Relaxed surfaces of TiCuGe2 (P4/nmm)

Miller indices refer to the conventional cell with roughly a = 3.7 Å, c = 8.8 Å. A slab's termination, or an adsorbate's site, needn't be the most stable one. Unless it was free, the lattice is the bulk crystal's, which may come from another functional.

A (112) slab with H added as an adsorbate (Cu8Ge16HTi8), relaxed in RPBE with the first 16 atoms held:
33
Lattice="5.2957 0 0 0 10.3625 0 0 0 22.0801" pbc="T T F"
Ge 0 9.885 6.023
Ge 1.332 2.483 6.227
Ge 3.964 2.483 6.227
Cu 1.346 7.698 6.36
Cu 3.95 7.698 6.36
Ge 0 5.565 6.453
Ti 2.648 4.999 6.559
Ti 2.648 10.267 6.599
Ge 2.648 8.435 8.414
Ge 1.315 1.167 8.612
Ge 3.981 1.167 8.612
Ti 0 3.626 8.641
Cu 1.298 6.294 8.625
Cu 3.998 6.294 8.625
Ti 0 8.999 8.711
Ge 2.648 4.114 8.947
Ge 0 7.125 10.616
Ti 2.648 2.273 10.886
Cu 1.342 4.944 10.977
Cu 3.954 4.944 10.977
Ti 2.648 7.626 10.957
Ge 1.338 10.084 10.972
Ge 3.958 10.084 10.972
Ge 0 2.793 11.115
Ti 0 1.011 12.997
Ti 0 6.316 13.005
Ge 2.648 5.639 13.139
Cu 1.313 3.519 13.259
Cu 3.983 3.519 13.259
Ge 1.315 8.783 13.359
Ge 3.98 8.783 13.359
Ge 2.648 1.266 13.473
H 0 2.749 14.078

A (112) slab with H added as an adsorbate (Cu8Ge16HTi8), relaxed in RPBE with the first 16 atoms held:
33
Lattice="5.2957 0 0 0 10.3625 0 0 0 22.0801" pbc="T T F"
Ge 0 9.885 6.023
Ge 1.332 2.483 6.227
Ge 3.964 2.483 6.227
Cu 1.346 7.698 6.36
Cu 3.95 7.698 6.36
Ge 0 5.565 6.453
Ti 2.648 4.999 6.559
Ti 2.648 10.267 6.599
Ge 2.648 8.435 8.414
Ge 1.315 1.167 8.612
Ge 3.981 1.167 8.612
Ti 0 3.626 8.641
Cu 1.298 6.294 8.625
Cu 3.998 6.294 8.625
Ti 0 8.999 8.711
Ge 2.648 4.114 8.947
Ge 0 7.134 10.634
Ti 2.648 2.288 10.933
Cu 1.341 4.949 10.931
Cu 3.955 4.949 10.931
Ti 2.648 7.615 10.919
Ge 1.335 10.07 10.984
Ge 3.961 10.069 10.985
Ge 0 2.81 11.172
Ti 0.001 0.947 12.971
Ge 2.648 5.744 13.036
Ti 5.295 6.227 13.04
Cu 1.312 3.599 13.266
Cu 3.983 3.6 13.265
Ge 1.312 8.768 13.375
Ge 3.985 8.767 13.379
Ge 2.649 1.404 13.555
H 0 4.428 14.023

A (112) slab with O added as an adsorbate (Cu8Ge16OTi8), relaxed in RPBE with the first 16 atoms held:
33
Lattice="5.2957 0 0 0 10.3625 0 0 0 22.0801" pbc="T T F"
Ge 0 9.885 6.023
Ge 1.332 2.483 6.227
Ge 3.964 2.483 6.227
Cu 1.346 7.698 6.36
Cu 3.95 7.698 6.36
Ge 0 5.565 6.453
Ti 2.648 4.999 6.559
Ti 2.648 10.267 6.599
Ge 2.648 8.435 8.414
Ge 1.315 1.167 8.612
Ge 3.981 1.167 8.612
Ti 0 3.626 8.641
Cu 1.298 6.294 8.625
Cu 3.998 6.294 8.625
Ti 0 8.999 8.711
Ge 2.648 4.114 8.947
Ge 0.026 7.125 10.678
Ti 2.641 2.275 10.859
Cu 1.344 4.937 10.914
Cu 3.968 4.95 10.909
Ge 3.936 10.141 10.855
Ti 2.683 7.604 10.967
Ge 1.305 10.043 11.069
Ge 5.284 2.801 11.163
Ti 5.17 0.97 13.019
Ge 2.674 5.582 13.008
Cu 3.994 3.528 13.237
Cu 1.247 3.558 13.219
Ti 0.036 6.204 13.155
Ge 3.676 8.969 13.156
Ge 2.579 1.479 13.592
Ge 1.197 9.122 13.867
O 0.461 7.411 14.407

A (112) slab with O added as an adsorbate (Cu8Ge16OTi8), relaxed in RPBE with the first 16 atoms held:
33
Lattice="5.2957 0 0 0 10.3625 0 0 0 22.0801" pbc="T T F"
Ge 0 9.885 6.023
Ge 1.332 2.483 6.227
Ge 3.964 2.483 6.227
Cu 1.346 7.698 6.36
Cu 3.95 7.698 6.36
Ge 0 5.565 6.453
Ti 2.648 4.999 6.559
Ti 2.648 10.267 6.599
Ge 2.648 8.435 8.414
Ge 1.315 1.167 8.612
Ge 3.981 1.167 8.612
Ti 0 3.626 8.641
Cu 1.298 6.294 8.625
Cu 3.998 6.294 8.625
Ti 0 8.999 8.711
Ge 2.648 4.114 8.947
Ge 0 7.1 10.664
Ti 2.648 2.245 10.853
Cu 1.342 4.976 10.945
Cu 3.954 4.976 10.945
Ge 1.332 10.1 10.923
Ge 3.964 10.1 10.923
Ti 2.648 7.604 11.08
Ge 0 2.834 11.165
Ti 0 0.993 12.965
Ge 2.648 5.549 13.052
Cu 1.302 3.491 13.242
Cu 3.993 3.491 13.242
Ge 1.316 8.94 13.274
Ge 3.98 8.94 13.274
Ti 0 6.298 13.481
Ge 2.648 1.357 13.585
O 0 6.412 15.12

A (112) slab with O added as an adsorbate (Cu8Ge16OTi8), relaxed in RPBE with the first 16 atoms held:
33
Lattice="5.2957 0 0 0 10.3625 0 0 0 22.0801" pbc="T T F"
Ge 0 9.885 6.023
Ge 1.332 2.483 6.227
Ge 3.964 2.483 6.227
Cu 1.346 7.698 6.36
Cu 3.95 7.698 6.36
Ge 0 5.565 6.453
Ti 2.648 4.999 6.559
Ti 2.648 10.267 6.599
Ge 2.648 8.435 8.414
Ge 1.315 1.167 8.612
Ge 3.981 1.167 8.612
Ti 0 3.626 8.641
Cu 1.298 6.294 8.625
Cu 3.998 6.294 8.625
Ti 0 8.999 8.711
Ge 2.648 4.114 8.947
Ge 0 7.106 10.649
Cu 1.323 4.953 10.923
Cu 3.973 4.953 10.923
Ti 2.648 7.627 10.887
Ti 2.648 2.265 10.966
Ge 1.333 10.062 10.988
Ge 3.962 10.062 10.988
Ge 0 2.805 11.169
Ge 2.648 5.78 12.896
Ti 0 0.924 12.978
Ti 0 6.106 13.245
Cu 1.359 3.552 13.262
Cu 3.936 3.551 13.262
Ge 1.317 8.77 13.408
Ge 3.978 8.769 13.409
Ge 2.648 1.339 13.57
O 0 4.684 14.335
